Relaxed structures from a DFT study of H2 adsorbed on Al/Sc-terminated Al3Sc(111) precovered with 13.8 N per nm²

They can include metastable forms and reference structures, such as a clean host or a free molecule. Learned potentials proposed many of the starting structures, and made any amorphous part.

A slab (Al48H2N16Sc16), relaxed in rev-vdW-DF2 with the first 32 atoms held:
82
Lattice="11.5808 0 0 -5.7904 10.0292 0 0 0 22.5" pbc="T T F"
Sc 0 0 6
Al 2.895 0 6
Sc 5.79 0 6
Al 8.686 0 6
Al -1.448 2.507 6
Al 1.448 2.507 6
Al 4.343 2.507 6
Al 7.238 2.507 6
Sc -2.895 5.015 6
Al 0 5.015 6
Sc 2.895 5.015 6
Al 5.79 5.015 6
Al -4.343 7.522 6
Al -1.448 7.522 6
Al 1.448 7.522 6
Al 4.343 7.522 6
Al 1.448 0.836 8.364
Al 4.343 0.836 8.364
Al 7.238 0.836 8.364
Al 10.133 0.836 8.364
Sc 0 3.343 8.364
Al 2.895 3.343 8.364
Sc 5.79 3.343 8.364
Al 8.686 3.343 8.364
Al -1.448 5.85 8.364
Al 1.448 5.85 8.364
Al 4.343 5.85 8.364
Al 7.238 5.85 8.364
Sc -2.895 8.358 8.364
Al 0 8.358 8.364
Sc 2.895 8.358 8.364
Al 5.79 8.358 8.364
Al 5.819 1.652 10.591
Al -1.462 4.229 10.591
Al 2.93 6.661 10.596
Al -4.353 9.237 10.591
Al 1.569 4.026 10.675
Al 7.151 4.362 10.68
Al -1.339 9.03 10.669
Al 4.264 9.373 10.676
Sc 3.028 1.52 10.9
Sc 8.62 1.869 10.899
Sc 0.132 6.537 10.897
Sc 5.728 6.884 10.91
Al 1.473 9.18 10.927
Al 0.002 1.713 10.953
Al 4.366 4.177 10.96
Al -2.898 6.71 10.969
N 0.022 1.696 12.894
N 4.363 4.204 12.909
N -2.891 6.684 12.92
N 1.472 9.181 12.876
Al 8.769 0.112 13.145
Sc 5.581 0.316 13.195
Al 1.606 2.517 13.183
Sc 8.865 4.635 13.243
Al 5.873 5.152 13.208
Al -1.307 7.513 13.176
Sc -5.579 9.691 13.226
N 3.092 1.364 13.27
N 8.518 1.975 13.253
Sc 2.678 5.372 13.256
N 0.187 6.373 13.281
N 5.626 7.014 13.312
Al 4.21 2.705 13.91
Al 10.23 2.219 13.963
Al 7.346 7.319 13.951
Al 1.257 7.743 13.966
Al 7.126 2.735 14.271
N 1.755 3.914 14.305
N 7.154 4.542 14.308
Al 0.159 4.77 14.281
Al 4.229 7.822 14.301
N -1.108 8.906 14.298
N 4.274 9.643 14.298
Al -2.681 9.829 14.354
N 5.631 1.842 14.571
N -1.349 3.902 14.583
N 2.73 6.933 14.589
N -4.216 8.984 14.586
H 3.841 0.81 16.26
H 3.128 0.612 16.457

A slab (Al48H2N16Sc16), relaxed in rev-vdW-DF2 with the first 32 atoms held:
82
Lattice="11.5808 0 0 -5.7904 10.0292 0 0 0 22.5" pbc="T T F"
Sc 0 0 6
Al 2.895 0 6
Sc 5.79 0 6
Al 8.686 0 6
Al -1.448 2.507 6
Al 1.448 2.507 6
Al 4.343 2.507 6
Al 7.238 2.507 6
Sc -2.895 5.015 6
Al 0 5.015 6
Sc 2.895 5.015 6
Al 5.79 5.015 6
Al -4.343 7.522 6
Al -1.448 7.522 6
Al 1.448 7.522 6
Al 4.343 7.522 6
Al 1.448 0.836 8.364
Al 4.343 0.836 8.364
Al 7.238 0.836 8.364
Al 10.133 0.836 8.364
Sc 0 3.343 8.364
Al 2.895 3.343 8.364
Sc 5.79 3.343 8.364
Al 8.686 3.343 8.364
Al -1.448 5.85 8.364
Al 1.448 5.85 8.364
Al 4.343 5.85 8.364
Al 7.238 5.85 8.364
Sc -2.895 8.358 8.364
Al 0 8.358 8.364
Sc 2.895 8.358 8.364
Al 5.79 8.358 8.364
Al 5.831 1.631 10.594
Al -1.455 4.235 10.605
Al 2.921 6.683 10.589
Al -4.35 9.234 10.578
Al 1.553 4.035 10.665
Al 7.178 4.371 10.684
Al -1.321 9.029 10.683
Al 4.225 9.369 10.68
Sc 3.027 1.522 10.876
Al -0.02 1.706 10.905
Sc 8.618 1.869 10.92
Al 4.385 4.166 10.923
Sc 0.136 6.543 10.899
Sc 5.728 6.889 10.899
Al -2.872 6.713 11.011
Al 1.449 9.179 11.045
N -0.033 1.711 12.851
N 4.384 4.202 12.854
N -2.823 6.678 12.952
N 1.409 9.2 13.011
Al 1.562 2.527 13.069
Al 8.705 0.141 13.215
N 3.057 1.385 13.187
Al 5.895 5.145 13.166
Sc 2.725 5.382 13.183
N 5.658 7.015 13.223
Sc 5.952 9.703 13.154
Sc 5.505 0.395 13.27
N 8.482 2.005 13.34
Sc -2.657 4.628 13.315
Al -1.247 7.52 13.26
N 0.242 6.375 13.423
Al -4.221 7.316 13.909
Al 10.226 2.189 14.011
Al 4.01 2.811 13.993
Al 1.381 7.707 14.047
Al -2.805 9.848 14.226
Al 7.047 2.791 14.303
N 1.903 3.838 14.286
N 7.168 4.598 14.316
Al 4.309 7.815 14.275
N -1.236 8.982 14.302
N 4.263 9.645 14.291
Al 0.278 4.722 14.353
N -4.309 8.986 14.542
N 5.505 1.966 14.586
N -1.251 3.874 14.627
N 2.864 6.863 14.578
H 0.348 8.501 15.787
H 1.013 8.223 16.079

A slab (Al48H2N16Sc16), relaxed in rev-vdW-DF2 with the first 32 atoms held:
82
Lattice="11.5808 0 0 -5.7904 10.0292 0 0 0 22.5" pbc="T T F"
Sc 0 0 6
Al 2.895 0 6
Sc 5.79 0 6
Al 8.686 0 6
Al -1.448 2.507 6
Al 1.448 2.507 6
Al 4.343 2.507 6
Al 7.238 2.507 6
Sc -2.895 5.015 6
Al 0 5.015 6
Sc 2.895 5.015 6
Al 5.79 5.015 6
Al -4.343 7.522 6
Al -1.448 7.522 6
Al 1.448 7.522 6
Al 4.343 7.522 6
Al 1.448 0.836 8.364
Al 4.343 0.836 8.364
Al 7.238 0.836 8.364
Al 10.133 0.836 8.364
Sc 0 3.343 8.364
Al 2.895 3.343 8.364
Sc 5.79 3.343 8.364
Al 8.686 3.343 8.364
Al -1.448 5.85 8.364
Al 1.448 5.85 8.364
Al 4.343 5.85 8.364
Al 7.238 5.85 8.364
Sc -2.895 8.358 8.364
Al 0 8.358 8.364
Sc 2.895 8.358 8.364
Al 5.79 8.358 8.364
Al -0.011 1.594 10.646
Sc -0.002 6.816 10.612
Al -1.486 9.23 10.619
Al 1.485 9.226 10.619
Al 4.321 4.282 10.73
Al 7.244 4.288 10.733
Al -2.863 6.694 10.714
Al 2.86 6.691 10.706
Al -4.382 9.123 10.688
Al 4.378 9.126 10.699
Sc 2.841 1.709 10.834
Sc 8.728 1.71 10.834
Al 5.778 1.798 11.087
Al -1.455 4.386 11.186
Al 1.451 4.398 11.199
Sc 5.79 6.809 11.78
N -4.357 8.514 12.672
N 4.355 8.524 12.673
N 2.628 1.44 12.93
N 5.787 1.45 12.943
N 8.937 1.448 12.931
Al -2.866 9.617 12.881
Al 2.861 9.625 12.888
Sc -0.002 9.368 13.101
N -1.465 4.331 13.178
N 1.455 4.33 13.191
Sc 5.795 10.012 13.257
Al -0.005 5.456 13.37
Al -1.439 2.581 13.678
Al 1.439 2.581 13.692
Sc 8.274 5.049 13.713
Sc 3.296 5.054 13.715
N 5.786 5.997 13.802
Al 4.217 1.67 13.924
Al 7.354 1.675 13.928
N -0.003 7.129 14.209
N -0.003 1.742 14.323
N -1.701 9.593 14.333
N 1.693 9.596 14.337
Al 4.562 7.537 14.37
Al 7.015 7.531 14.374
Al 5.783 4.161 14.528
N 4.152 3.396 14.587
N 7.414 3.4 14.593
Al -1.631 7.794 14.772
Al 1.623 7.797 14.775
N -3.039 6.729 14.873
N 3.035 6.736 14.87
H -1.397 4.538 16.69
H -0.81 4.07 16.755

A slab (Al48N16Sc16), relaxed in rev-vdW-DF2 with the first 32 atoms held:
80
Lattice="11.5808 0 0 -5.7904 10.0292 0 0 0 22.5" pbc="T T F"
Sc 0 0 6
Al 2.895 0 6
Sc 5.79 0 6
Al 8.686 0 6
Al -1.448 2.507 6
Al 1.448 2.507 6
Al 4.343 2.507 6
Al 7.238 2.507 6
Sc -2.895 5.015 6
Al 0 5.015 6
Sc 2.895 5.015 6
Al 5.79 5.015 6
Al -4.343 7.522 6
Al -1.448 7.522 6
Al 1.448 7.522 6
Al 4.343 7.522 6
Al 1.448 0.836 8.364
Al 4.343 0.836 8.364
Al 7.238 0.836 8.364
Al 10.133 0.836 8.364
Sc 0 3.343 8.364
Al 2.895 3.343 8.364
Sc 5.79 3.343 8.364
Al 8.686 3.343 8.364
Al -1.448 5.85 8.364
Al 1.448 5.85 8.364
Al 4.343 5.85 8.364
Al 7.238 5.85 8.364
Sc -2.895 8.358 8.364
Al 0 8.358 8.364
Sc 2.895 8.358 8.364
Al 5.79 8.358 8.364
Al -0.012 1.595 10.646
Sc -0.001 6.815 10.612
Al -1.486 9.23 10.62
Al 1.484 9.225 10.619
Al 4.32 4.283 10.73
Al 7.245 4.288 10.733
Al -2.863 6.694 10.715
Al 2.86 6.69 10.706
Al -4.383 9.124 10.688
Al 4.378 9.126 10.698
Sc 2.84 1.709 10.835
Sc 8.727 1.71 10.834
Al 5.777 1.798 11.088
Al -1.456 4.386 11.192
Al 1.45 4.397 11.2
Sc 5.789 6.809 11.781
N -4.359 8.516 12.672
N 4.354 8.524 12.673
N 2.627 1.44 12.932
N 5.785 1.45 12.944
N 8.935 1.448 12.932
Al -2.866 9.618 12.882
Al 2.86 9.625 12.888
Sc -0.003 9.368 13.102
N -1.465 4.332 13.185
N 1.455 4.33 13.191
Sc 5.794 10.013 13.257
Al -0.004 5.459 13.369
Al -1.44 2.58 13.68
Al 1.439 2.582 13.695
Sc 8.274 5.049 13.721
Sc 3.296 5.054 13.715
N 5.786 5.997 13.803
Al 4.216 1.67 13.925
Al 7.353 1.675 13.928
N -0.004 7.128 14.215
N -0.003 1.742 14.324
N -1.702 9.594 14.334
N 1.693 9.596 14.338
Al 4.561 7.537 14.371
Al 7.012 7.534 14.374
Al 5.782 4.162 14.531
N 4.151 3.397 14.587
N 7.413 3.399 14.595
Al -1.632 7.795 14.775
Al 1.624 7.797 14.776
N -3.042 6.733 14.873
N 3.035 6.736 14.871
